Relaxed structures from a DFT study of P on O's site in Al2O3 (R-3c)

They can include metastable forms and reference structures, such as a clean host or a free molecule. Learned potentials proposed many of the starting structures, and made any amorphous part.

A periodic cell (Al76O113P, charge +7), relaxed in HSE06:
190
Lattice="4.7596 10.9917 -4.3321 7.1393 -9.6178 -4.3321 -11.8989 -1.374 -4.3321" pbc="T T T"
Al 0.053 -0.086 -11.135
Al -2.379 1.393 -10.748
Al 0.018 -2.78 -10.601
Al 2.394 1.367 -10.61
O -0.919 -4.131 -9.752
O -3.104 -2.86 -9.755
O 4.033 -1.277 -9.758
O -0.703 -1.239 -9.788
O 1.418 0.029 -9.755
O 6.218 -0.015 -9.755
O 1.691 2.873 -9.783
O -3.113 5.369 -9.775
O -3.114 -5.385 -9.75
O 1.657 -2.867 -9.748
O 4.019 1.245 -9.747
O -0.962 4.107 -9.725
O -3.189 0.084 -9.646
O -3.096 2.707 -9.598
O -0.911 1.351 -9.546
Al 0.107 2.802 -9.053
Al -2.324 -1.455 -8.97
Al -4.75 -5.452 -8.895
Al -0.002 -5.499 -8.904
Al 2.396 -1.387 -8.914
Al 7.134 -1.355 -8.908
Al -4.864 2.735 -8.92
Al 4.733 2.73 -8.902
Al -2.376 6.91 -8.915
Al -2.481 4.236 -8.485
Al 2.446 4.16 -8.454
Al -4.721 -8.179 -8.4
Al -2.373 -4.162 -8.43
Al 2.325 -4.089 -8.414
Al -4.862 -0.058 -8.39
Al 9.552 -0.051 -8.415
Al 0.065 -0.041 -8.417
Al 4.764 -0.013 -8.441
Al -4.75 8.216 -8.439
Al -2.481 1.241 -8.34
O -3.916 -9.616 -7.575
O -1.704 -8.364 -7.593
O -6.41 -8.342 -7.585
O 0.692 -6.76 -7.577
O -6.194 -5.463 -7.576
O -1.459 -5.499 -7.578
O 0.722 -4.251 -7.574
O -4.015 -4.211 -7.577
O 5.54 -4.206 -7.553
O -1.597 -2.671 -7.64
O -6.403 -2.62 -7.58
O 3.116 -2.645 -7.575
O 7.915 -2.564 -7.58
O 0.94 -1.388 -7.584
O 5.712 -1.365 -7.592
O 10.46 -1.379 -7.575
O -1.63 -0.151 -7.598
O 3.125 -0.153 -7.605
O -6.459 -0.121 -7.572
O 7.9 -0.045 -7.59
O -4.083 1.417 -7.575
O 0.77 1.532 -7.626
O 5.461 1.481 -7.597
O 10.26 1.497 -7.588
O -6.246 2.724 -7.586
O 3.278 2.748 -7.577
O 8.061 2.748 -7.585
O -4.053 3.982 -7.576
O 0.683 4.043 -7.626
O 5.458 4.001 -7.559
O -6.409 5.591 -7.581
O -1.644 5.574 -7.57
O 3.091 5.615 -7.561
O -3.82 6.836 -7.588
O 0.941 6.938 -7.6
O -6.39 8.092 -7.606
O -1.642 8.123 -7.578
O -4.068 9.719 -7.582
O -4.033 -6.731 -7.548
O 3.259 -5.449 -7.508
O -3.801 -1.342 -7.541
O -1.728 2.674 -7.454
Al -2.371 -6.856 -6.753
Al -7.113 -6.798 -6.799
Al 7.069 1.377 -6.765
Al 0.024 5.63 -6.835
Al 2.289 -6.832 -6.733
Al 0.051 -2.776 -6.74
Al -4.762 -2.736 -6.746
Al 4.759 -2.7 -6.722
Al 9.553 -2.741 -6.722
Al 2.515 1.287 -6.747
Al -7.185 1.353 -6.726
Al -4.775 5.484 -6.735
Al 4.749 5.497 -6.728
Al -2.427 9.586 -6.738
Al -2.284 -1.538 -6.41
Al 0.482 2.791 -6.393
Al -4.738 -5.456 -6.255
Al -7.161 -1.374 -6.259
Al 7.15 -1.364 -6.252
Al -4.857 2.733 -6.309
Al -2.401 6.856 -6.255
Al 2.393 6.865 -6.257
Al 7.115 6.871 -6.269
Al 2.297 -9.608 -6.209
Al -0.019 -5.488 -6.248
Al 2.377 -1.391 -6.25
Al -9.514 2.75 -6.227
Al 4.743 2.762 -6.248
Al 4.792 -5.445 -6.129
P -1.799 2.542 -5.907
O 4.053 -9.597 -5.558
O 3.916 -6.968 -5.526
O -0.878 1.422 -5.542
O -0.977 3.821 -5.522
O 1.64 -8.116 -5.384
O -0.919 -6.866 -5.411
O -3.109 -5.597 -5.395
O 1.664 -5.622 -5.397
O 6.429 -5.606 -5.369
O -5.479 -3.988 -5.409
O -0.729 -3.993 -5.42
O 4.04 -4 -5.383
O -8.066 -2.747 -5.416
O -3.282 -2.7 -5.432
O 1.446 -2.746 -5.41
O 6.222 -2.732 -5.422
O -10.264 -1.49 -5.42
O 4.03 -1.484 -5.417
O -5.482 -1.441 -5.411
O -0.761 -1.446 -5.44
O -7.877 0.111 -5.402
O 1.629 0.132 -5.443
O 6.45 0.124 -5.406
O 3.864 1.348 -5.423
O -10.486 1.354 -5.415
O -5.666 1.361 -5.408
O -7.872 2.63 -5.406
O 1.791 2.642 -5.36
O 6.41 2.607 -5.432
O -5.483 4.215 -5.409
O 4.036 4.242 -5.395
O 1.365 5.427 -5.441
O -3.297 5.48 -5.387
O 6.215 5.495 -5.42
O -0.733 6.663 -5.406
O 4.014 6.752 -5.407
O 1.633 8.383 -5.434
O 6.41 8.351 -5.429
O 3.811 9.613 -5.41
O -3.174 2.681 -5.347
Al -2.371 -4.098 -4.582
Al 2.378 -4.115 -4.569
Al -9.532 -0.025 -4.585
Al 4.746 -0.019 -4.571
Al 4.772 8.227 -4.585
Al 4.757 -8.251 -4.478
Al -0.008 -0.029 -4.541
Al 2.425 4.144 -4.52
Al -4.97 0.016 -4.431
Al -2.504 4.289 -4.304
Al 2.305 -6.869 -4.062
Al 0.008 -2.773 -4.086
Al -4.766 -2.708 -4.12
Al 4.759 -2.726 -4.081
Al -7.221 1.402 -4.077
Al 2.391 1.353 -4.065
Al 4.744 5.508 -4.084
Al 0.08 5.611 -3.991
O 3.136 -5.438 -3.25
O 0.93 -4.142 -3.252
O -1.64 -2.871 -3.258
O 0.712 -1.268 -3.258
O -4.035 -1.198 -3.312
O -1.495 -0.024 -3.288
O 3.287 -0.019 -3.251
O 0.691 1.265 -3.286
O 0.891 4.143 -3.28
O 3.109 -2.88 -3.249
O -6.293 0.021 -3.198
O -4.095 1.283 -3.246
O -1.664 2.915 -3.202
O 3.078 2.858 -3.212
O 3.091 5.385 -3.247
Al -2.407 1.372 -2.643
Al -2.388 -1.433 -2.447
Al 2.382 -1.394 -2.417
Al 0.045 2.777 -2.42
Al 0.027 -0.062 -1.928
O -0.88 1.446 -1.24

A periodic cell (Al76O113P, charge +6, net moment 1 μB), relaxed in HSE06:
190
Lattice="4.7596 10.9917 -4.3321 7.1393 -9.6178 -4.3321 -11.8989 -1.374 -4.3321" pbc="T T T"
Al 0.05 -0.083 -11.126
Al -2.38 1.387 -10.749
Al 0.009 -2.773 -10.59
Al 2.405 1.362 -10.621
O -3.104 -2.858 -9.751
O 4.032 -1.272 -9.765
O -0.713 -1.239 -9.776
O 1.419 0.029 -9.758
O 6.221 -0.013 -9.763
O 4.032 1.248 -9.767
O 1.7 2.866 -9.79
O -3.116 5.364 -9.775
O -3.11 -5.384 -9.747
O -0.922 -4.122 -9.737
O 1.651 -2.861 -9.746
O -0.96 4.1 -9.724
O -3.193 0.089 -9.65
O -0.907 1.355 -9.56
O -3.096 2.715 -9.608
Al 0.114 2.797 -9.057
Al -4.745 -5.454 -8.894
Al -0.011 -5.505 -8.899
Al -2.34 -1.458 -8.906
Al 2.395 -1.382 -8.916
Al 7.136 -1.35 -8.911
Al -4.869 2.73 -8.924
Al 4.745 2.729 -8.917
Al -2.376 6.906 -8.918
Al 4.767 -0.013 -8.46
Al -2.484 4.233 -8.483
Al 2.449 4.158 -8.46
Al -4.721 -8.187 -8.405
Al -2.373 -4.134 -8.402
Al 2.307 -4.083 -8.405
Al -4.87 -0.059 -8.402
Al 9.554 -0.054 -8.411
Al 0.054 -0.044 -8.418
Al -4.75 8.218 -8.438
Al -2.494 1.245 -8.343
O -3.907 -9.618 -7.576
O -1.674 -8.371 -7.603
O -6.409 -8.346 -7.586
O 0.698 -6.757 -7.582
O -6.197 -5.475 -7.582
O -1.462 -5.495 -7.576
O -4.025 -4.223 -7.578
O 0.703 -4.233 -7.566
O 5.537 -4.206 -7.556
O -6.409 -2.629 -7.59
O -1.652 -2.631 -7.585
O 3.112 -2.643 -7.576
O 7.914 -2.566 -7.575
O -3.836 -1.355 -7.591
O 0.933 -1.384 -7.581
O 5.711 -1.366 -7.599
O 10.46 -1.381 -7.567
O 3.125 -0.151 -7.615
O -6.465 -0.122 -7.582
O -1.63 -0.127 -7.608
O 7.899 -0.047 -7.592
O -4.106 1.439 -7.608
O 0.771 1.53 -7.632
O 5.46 1.481 -7.609
O 10.261 1.495 -7.589
O -6.255 2.732 -7.593
O 3.281 2.745 -7.586
O 8.061 2.746 -7.588
O -4.058 3.989 -7.576
O 0.682 4.034 -7.625
O 5.461 4.001 -7.569
O -6.413 5.593 -7.577
O -1.649 5.566 -7.566
O 3.091 5.608 -7.561
O -3.824 6.836 -7.589
O 0.94 6.925 -7.594
O -6.391 8.095 -7.6
O -1.643 8.108 -7.58
O -4.056 9.718 -7.589
O -4.029 -6.742 -7.55
O 3.257 -5.443 -7.507
O -1.738 2.667 -7.45
Al -2.358 -6.866 -6.764
Al -7.116 -6.807 -6.796
Al 2.513 1.285 -6.753
Al 7.066 1.376 -6.773
Al 0.02 5.621 -6.834
Al -2.396 9.599 -6.768
Al 2.293 -6.838 -6.738
Al -4.759 -2.737 -6.746
Al -0.017 -2.744 -6.729
Al 4.757 -2.696 -6.725
Al 9.549 -2.739 -6.706
Al -7.181 1.352 -6.727
Al -4.778 5.489 -6.729
Al 4.75 5.495 -6.733
Al 0.473 2.781 -6.389
Al 2.302 -9.619 -6.276
Al -4.738 -5.464 -6.256
Al -0.016 -5.477 -6.251
Al -7.149 -1.38 -6.256
Al 2.363 -1.399 -6.253
Al -2.401 -1.346 -6.271
Al -4.863 2.736 -6.314
Al 4.739 2.761 -6.26
Al -2.403 6.861 -6.257
Al 2.391 6.861 -6.262
Al 7.114 6.87 -6.271
Al 7.153 -1.363 -6.25
Al -9.507 2.753 -6.223
Al 4.793 -5.445 -6.131
P -1.808 2.532 -5.902
O 4.06 -9.595 -5.56
O 3.918 -6.958 -5.513
O -0.851 1.44 -5.536
O -0.986 3.821 -5.525
O 1.647 -8.123 -5.4
O -0.913 -6.866 -5.416
O -3.108 -5.609 -5.395
O 1.665 -5.622 -5.4
O 6.433 -5.605 -5.372
O -5.49 -4.014 -5.409
O -0.733 -3.998 -5.41
O 4.038 -4 -5.385
O -8.07 -2.753 -5.42
O -3.308 -2.734 -5.429
O 1.44 -2.747 -5.408
O 6.22 -2.734 -5.425
O -10.26 -1.488 -5.416
O -5.495 -1.481 -5.421
O 4.023 -1.487 -5.423
O -0.754 -1.445 -5.423
O -7.874 0.106 -5.416
O 1.63 0.133 -5.445
O 6.436 0.126 -5.424
O 3.862 1.346 -5.429
O -10.48 1.356 -5.417
O -5.669 1.369 -5.423
O -7.868 2.627 -5.409
O 1.793 2.643 -5.366
O 6.401 2.609 -5.447
O -5.489 4.222 -5.407
O 4.033 4.24 -5.401
O 1.364 5.423 -5.439
O -3.304 5.491 -5.387
O 6.213 5.494 -5.423
O -0.734 6.661 -5.405
O 4.013 6.75 -5.406
O 6.409 8.348 -5.426
O 1.642 8.373 -5.421
O 3.817 9.608 -5.4
O -3.18 2.708 -5.345
Al -2.38 -4.095 -4.592
Al 2.372 -4.113 -4.572
Al -9.516 -0.018 -4.59
Al -4.747 0.01 -4.574
Al 4.742 -0.024 -4.574
Al 4.772 8.224 -4.577
Al 4.755 -8.254 -4.481
Al -0.007 -0.032 -4.534
Al 2.424 4.143 -4.52
Al -2.512 4.295 -4.311
Al 2.311 -6.872 -4.075
Al 0.005 -2.769 -4.089
Al -4.765 -2.71 -4.123
Al 4.759 -2.733 -4.083
Al -7.154 1.364 -4.092
Al 2.394 1.353 -4.069
Al 4.741 5.511 -4.085
Al 0.08 5.612 -3.991
O 3.134 -5.44 -3.251
O 0.929 -4.142 -3.251
O -1.638 -2.877 -3.252
O -4.025 -1.236 -3.268
O -6.226 -0.005 -3.255
O -1.465 -0.029 -3.259
O 3.286 -0.021 -3.255
O 0.699 1.268 -3.284
O 0.891 4.144 -3.282
O 3.109 -2.884 -3.248
O 0.722 -1.271 -3.25
O -4.072 1.297 -3.241
O -1.661 2.915 -3.197
O 3.079 2.86 -3.217
O 3.089 5.389 -3.245
Al -2.395 1.366 -2.648
Al -2.384 -1.44 -2.44
Al 2.386 -1.395 -2.416
Al 0.05 2.778 -2.419
Al 0.03 -0.065 -1.923
O -0.868 1.452 -1.227

A periodic cell (Al76O113P, charge +5), relaxed in HSE06:
190
Lattice="4.7596 10.9917 -4.3321 7.1393 -9.6178 -4.3321 -11.8989 -1.374 -4.3321" pbc="T T T"
Al -0.028 0.052 -11.011
Al -2.411 1.394 -10.589
Al 2.38 1.361 -10.587
O -3.064 -2.888 -9.792
O -0.771 -1.299 -9.761
O -3.313 0.017 -9.753
O -3.126 2.875 -9.757
O -0.927 4.117 -9.753
O -3.102 -5.45 -9.7
O -0.914 -4.151 -9.739
O 1.681 -2.838 -9.711
O 4.065 -1.262 -9.745
O 1.43 -0.018 -9.749
O 6.238 0.013 -9.747
O 4.027 1.243 -9.742
O -0.754 1.252 -9.737
O 1.642 2.838 -9.745
O -3.084 5.385 -9.747
Al 0.011 -2.756 -9.026
Al 0.018 -5.578 -8.926
Al -4.785 -5.528 -8.892
Al 7.14 -1.368 -8.904
Al -2.444 -1.348 -8.932
Al 2.449 -1.334 -8.922
Al -4.766 2.748 -8.904
Al 4.751 2.728 -8.903
Al -0.008 2.767 -8.909
Al -2.338 6.858 -8.905
Al 9.419 0.156 -8.556
Al -4.687 8.227 -8.486
Al -4.748 -8.257 -8.419
Al -2.408 -4.198 -8.367
Al 2.462 -4.114 -8.407
Al -4.766 0.014 -8.421
Al 4.782 0.004 -8.423
Al -0.03 0.066 -8.4
Al -2.383 4.123 -8.422
Al 2.373 4.092 -8.419
O 0.697 -4.092 -7.707
O -1.512 -2.689 -7.703
O 0.805 -1.475 -7.709
O -3.847 -9.649 -7.578
O -6.413 -8.371 -7.581
O -1.653 -8.377 -7.579
O -4.035 -6.772 -7.579
O 0.732 -6.723 -7.582
O -6.212 -5.501 -7.582
O -1.437 -5.515 -7.556
O 3.307 -5.484 -7.576
O -4.023 -4.239 -7.571
O 5.504 -4.231 -7.59
O -6.395 -2.635 -7.575
O 3.119 -2.615 -7.554
O 7.912 -2.638 -7.579
O -3.8 -1.404 -7.592
O 5.712 -1.37 -7.581
O -6.401 -0.116 -7.58
O -1.664 -0.126 -7.572
O 3.08 -0.13 -7.579
O 7.907 -0.105 -7.585
O 10.263 1.434 -7.586
O -4.038 1.496 -7.584
O 0.727 1.483 -7.571
O 5.49 1.482 -7.579
O 3.303 2.738 -7.571
O 8.068 2.745 -7.597
O -6.228 2.767 -7.584
O -1.458 2.751 -7.593
O -4.044 4.033 -7.583
O 0.73 4.008 -7.582
O 5.484 4.006 -7.59
O -6.402 5.631 -7.595
O -1.644 5.615 -7.582
O 3.097 5.62 -7.592
P -7.31 6.866 -7.582
O -3.85 6.869 -7.581
O 0.961 6.902 -7.571
O -6.404 8.102 -7.567
O -1.644 8.132 -7.586
O -4.04 9.699 -7.58
Al 4.728 5.424 -6.762
Al -7.126 -6.875 -6.74
Al -2.397 -6.909 -6.733
Al 2.389 -6.857 -6.745
Al -4.755 -2.759 -6.735
Al 4.801 -2.751 -6.74
Al -7.125 1.366 -6.741
Al -2.391 1.403 -6.747
Al 2.374 1.375 -6.736
Al 7.134 1.382 -6.735
Al -4.686 5.506 -6.678
Al -0.003 5.485 -6.745
Al -2.377 9.616 -6.742
Al 9.422 -2.905 -6.608
Al 0.004 -2.749 -6.603
Al 2.343 -9.587 -6.273
Al -4.762 -5.512 -6.253
Al 4.777 -5.489 -6.27
Al -7.106 -1.368 -6.255
Al 7.145 -1.369 -6.259
Al 4.753 2.718 -6.255
Al -4.759 2.757 -6.262
Al -0.003 2.757 -6.264
Al -2.339 6.884 -6.261
Al -0.034 -5.561 -6.234
Al 2.462 -1.375 -6.232
Al -2.411 -1.315 -6.242
Al -9.518 2.667 -6.247
Al 2.317 6.845 -6.23
Al 7.203 6.828 -6.24
Al 4.769 8.249 -6.135
O 4.03 -9.665 -5.465
O 6.44 8.331 -5.451
O 1.638 -8.103 -5.422
O 6.397 -8.119 -5.414
O -0.938 -6.895 -5.401
O 3.816 -6.83 -5.416
O -3.112 -5.633 -5.421
O 6.415 -5.621 -5.419
O 1.617 -5.547 -5.416
O -5.45 -4.008 -5.407
O -0.729 -4.014 -5.414
O 4.065 -4.003 -5.429
O -8.034 -2.766 -5.43
O 6.251 -2.754 -5.416
O -3.231 -2.747 -5.416
O 1.465 -2.748 -5.415
O -10.24 -1.52 -5.406
O -5.455 -1.487 -5.421
O -0.728 -1.483 -5.417
O 4.072 -1.488 -5.406
O -7.861 0.096 -5.415
O -3.116 0.136 -5.413
O 1.624 0.051 -5.415
O 6.435 0.112 -5.413
O -10.447 1.331 -5.416
O -5.689 1.389 -5.415
O -0.936 1.391 -5.432
O 3.827 1.351 -5.415
O -7.876 2.611 -5.416
O 1.642 2.605 -5.407
O 6.4 2.64 -5.417
O -3.111 2.655 -5.421
O -0.718 4.239 -5.42
O 4.007 4.235 -5.427
O -5.483 4.262 -5.425
O -3.277 5.516 -5.404
O 1.456 5.478 -5.409
O 6.186 5.507 -5.413
O -0.695 6.766 -5.42
O 3.988 6.792 -5.4
O 1.693 8.386 -5.372
O 3.843 9.644 -5.423
Al 4.75 -8.168 -4.585
Al -2.412 -4.181 -4.589
Al 2.46 -4.123 -4.6
Al -9.507 -0.023 -4.565
Al -4.767 0.019 -4.582
Al 4.785 0.001 -4.569
Al -0.03 0.063 -4.598
Al -2.353 4.12 -4.582
Al 2.354 4.093 -4.576
Al 0.003 -2.749 -4.227
Al 4.733 5.436 -4.15
Al 2.363 -6.874 -4.096
Al -4.758 -2.733 -4.094
Al 4.795 -2.741 -4.092
Al -7.146 1.353 -4.09
Al -2.399 1.403 -4.101
Al 2.397 1.364 -4.091
Al 0.006 5.493 -4.099
O 3.073 -5.37 -3.252
O 3.114 -2.88 -3.279
O -4.026 -1.256 -3.26
O -6.217 0.001 -3.25
O -1.436 0.015 -3.276
O 3.31 -0.007 -3.257
O -4.04 1.274 -3.255
O -1.648 2.864 -3.254
O 3.116 2.864 -3.254
O 0.738 1.224 -3.25
O 0.941 4.12 -3.242
O 3.128 5.43 -3.242
O 0.803 -4.023 -3.12
O -1.513 -2.808 -3.126
O 0.697 -1.405 -3.124
Al -2.412 -1.299 -2.464
Al 2.465 -1.38 -2.426
Al -0.006 2.758 -2.411
Al 0.019 0.076 -1.905

A periodic cell (Al76O113P, charge +3), relaxed in HSE06:
190
Lattice="4.7596 10.9917 -4.3321 7.1393 -9.6178 -4.3321 -11.8989 -1.374 -4.3321" pbc="T T T"
Al 0 0.052 -11.019
Al -2.39 1.39 -10.582
Al 2.387 1.36 -10.586
O -3.044 -2.873 -9.793
O -3.121 2.875 -9.754
O -3.137 -5.454 -9.712
O 1.712 -2.851 -9.661
O 4.056 -1.261 -9.739
O -3.312 0.021 -9.741
O 1.451 0.003 -9.734
O 6.239 0.002 -9.745
O 4.038 1.246 -9.744
O -0.738 1.3 -9.739
O 1.65 2.844 -9.738
O -0.929 4.129 -9.748
O -3.089 5.389 -9.747
O -0.996 -4.291 -9.626
O -0.783 -1.134 -9.626
Al -0.071 -2.766 -9.479
Al 0.023 -5.605 -8.875
Al -4.788 -5.525 -8.894
Al 7.163 -1.367 -8.906
Al -2.447 -1.333 -8.883
Al 2.433 -1.328 -8.89
Al 4.76 2.73 -8.901
Al -4.77 2.753 -8.908
Al -0.008 2.775 -8.905
Al -2.365 6.874 -8.899
Al 9.546 0.041 -8.523
Al -4.769 8.225 -8.471
Al -4.754 -8.255 -8.42
Al 2.439 -4.116 -8.399
Al -4.77 0.022 -8.424
Al 4.79 -0.001 -8.423
Al -0.031 0.065 -8.375
Al -2.391 4.129 -8.42
Al 2.377 4.092 -8.421
Al -2.393 -4.214 -8.344
O -1.554 -2.667 -7.688
O -6.387 5.611 -7.684
O -3.837 -9.624 -7.578
O -6.414 -8.366 -7.583
O -1.649 -8.381 -7.573
O -4.039 -6.771 -7.573
O 0.734 -6.763 -7.568
O -6.213 -5.497 -7.582
O 3.305 -5.493 -7.571
O -4.025 -4.236 -7.568
O 0.713 -4.181 -7.648
O 5.503 -4.231 -7.587
O -6.395 -2.635 -7.577
O 7.909 -2.647 -7.577
O -3.818 -1.389 -7.581
O 0.888 -1.407 -7.632
O 5.721 -1.37 -7.58
O -6.403 -0.114 -7.58
O 3.111 -0.115 -7.572
O 7.934 -0.121 -7.59
O 10.267 1.448 -7.577
O -4.042 1.501 -7.58
O 0.73 1.498 -7.561
O 5.503 1.478 -7.579
O 3.309 2.736 -7.571
O 8.071 2.745 -7.586
O -6.231 2.769 -7.59
O -1.462 2.764 -7.583
O -4.05 4.031 -7.585
O 0.728 4.014 -7.581
O 5.489 4.001 -7.591
O -1.654 5.618 -7.58
O 3.094 5.607 -7.614
O -3.864 6.876 -7.581
O 0.952 6.891 -7.579
O -1.648 8.13 -7.582
O -6.431 8.212 -7.64
O -4.043 9.703 -7.585
O -1.454 -5.547 -7.512
O 3.135 -2.622 -7.548
O -1.676 -0.095 -7.527
P -7.376 6.892 -7.38
Al 4.727 5.43 -6.763
Al -7.125 -6.876 -6.739
Al -2.398 -6.915 -6.72
Al 2.39 -6.87 -6.733
Al -4.757 -2.754 -6.731
Al 0.018 -2.749 -6.713
Al 4.798 -2.746 -6.738
Al -7.127 1.374 -6.741
Al -2.397 1.413 -6.735
Al 2.383 1.377 -6.732
Al 7.156 1.369 -6.744
Al -4.757 5.511 -6.712
Al -0.012 5.49 -6.744
Al -2.384 9.609 -6.742
Al 9.438 -2.895 -6.615
Al 2.364 -9.606 -6.256
Al -4.764 -5.505 -6.251
Al 4.769 -5.497 -6.266
Al -7.116 -1.371 -6.254
Al 2.428 -1.375 -6.251
Al 7.162 -1.37 -6.266
Al 4.764 2.723 -6.253
Al -4.769 2.764 -6.265
Al 0.002 2.761 -6.26
Al 2.321 6.83 -6.252
Al 7.2 6.829 -6.252
Al -2.366 6.874 -6.254
Al -0.023 -5.54 -6.233
Al -2.396 -1.32 -6.235
Al -9.518 2.679 -6.244
Al 4.758 8.243 -6.083
O 3.995 6.729 -5.487
O 6.446 8.342 -5.485
O 4.039 -9.709 -5.437
O 1.65 -8.12 -5.414
O 6.399 -8.119 -5.417
O -0.927 -6.894 -5.392
O 3.825 -6.853 -5.412
O -3.121 -5.63 -5.416
O 1.629 -5.57 -5.403
O 6.409 -5.62 -5.418
O -5.464 -4.004 -5.406
O -0.734 -4.006 -5.43
O 4.065 -4.008 -5.425
O -8.046 -2.758 -5.428
O 1.467 -2.759 -5.43
O -3.244 -2.745 -5.413
O 6.248 -2.747 -5.414
O -10.232 -1.495 -5.443
O -5.463 -1.488 -5.417
O -0.718 -1.48 -5.434
O 4.06 -1.486 -5.41
O -7.86 0.093 -5.412
O -3.121 0.134 -5.403
O 1.636 0.073 -5.404
O 6.439 0.109 -5.416
O -10.448 1.339 -5.416
O -5.686 1.384 -5.414
O -0.933 1.403 -5.425
O 3.836 1.359 -5.412
O -7.877 2.595 -5.403
O 1.651 2.617 -5.407
O 6.406 2.636 -5.415
O -3.119 2.654 -5.416
O -5.499 4.25 -5.418
O -0.724 4.24 -5.418
O 4.019 4.225 -5.424
O -3.291 5.502 -5.41
O 1.453 5.474 -5.415
O 6.206 5.488 -5.448
O -0.703 6.765 -5.419
O 1.699 8.357 -5.398
Al 4.752 -8.218 -4.572
Al -2.4 -4.175 -4.595
Al 2.446 -4.119 -4.598
Al -9.511 -0.024 -4.566
Al -4.765 0.014 -4.573
Al 4.782 -0.002 -4.574
Al -0.028 0.053 -4.603
Al -2.366 4.127 -4.581
Al 2.374 4.103 -4.571
Al 0.008 -2.746 -4.254
Al 4.753 5.497 -4.152
Al 2.375 -6.877 -4.092
Al -4.761 -2.739 -4.091
Al 4.789 -2.74 -4.097
Al -7.146 1.336 -4.087
Al -2.397 1.403 -4.1
Al 2.396 1.367 -4.093
Al 0.006 5.491 -4.099
O 3.089 -5.371 -3.256
O 3.122 -2.876 -3.284
O -4.023 -1.263 -3.257
O -1.443 0.025 -3.297
O 3.315 -0.005 -3.262
O 0.734 1.24 -3.257
O -1.65 2.867 -3.254
O 0.826 -4.03 -3.153
O -1.52 -2.819 -3.157
O 0.704 -1.389 -3.16
O -6.211 -0.011 -3.247
O -4.034 1.265 -3.244
O 3.114 2.86 -3.248
O 0.938 4.118 -3.246
O 3.126 5.42 -3.245
Al -2.398 -1.299 -2.455
Al 2.457 -1.376 -2.428
Al -0.007 2.763 -2.41
Al 0.022 0.082 -1.928
O -0.925 -1.314 -1.177
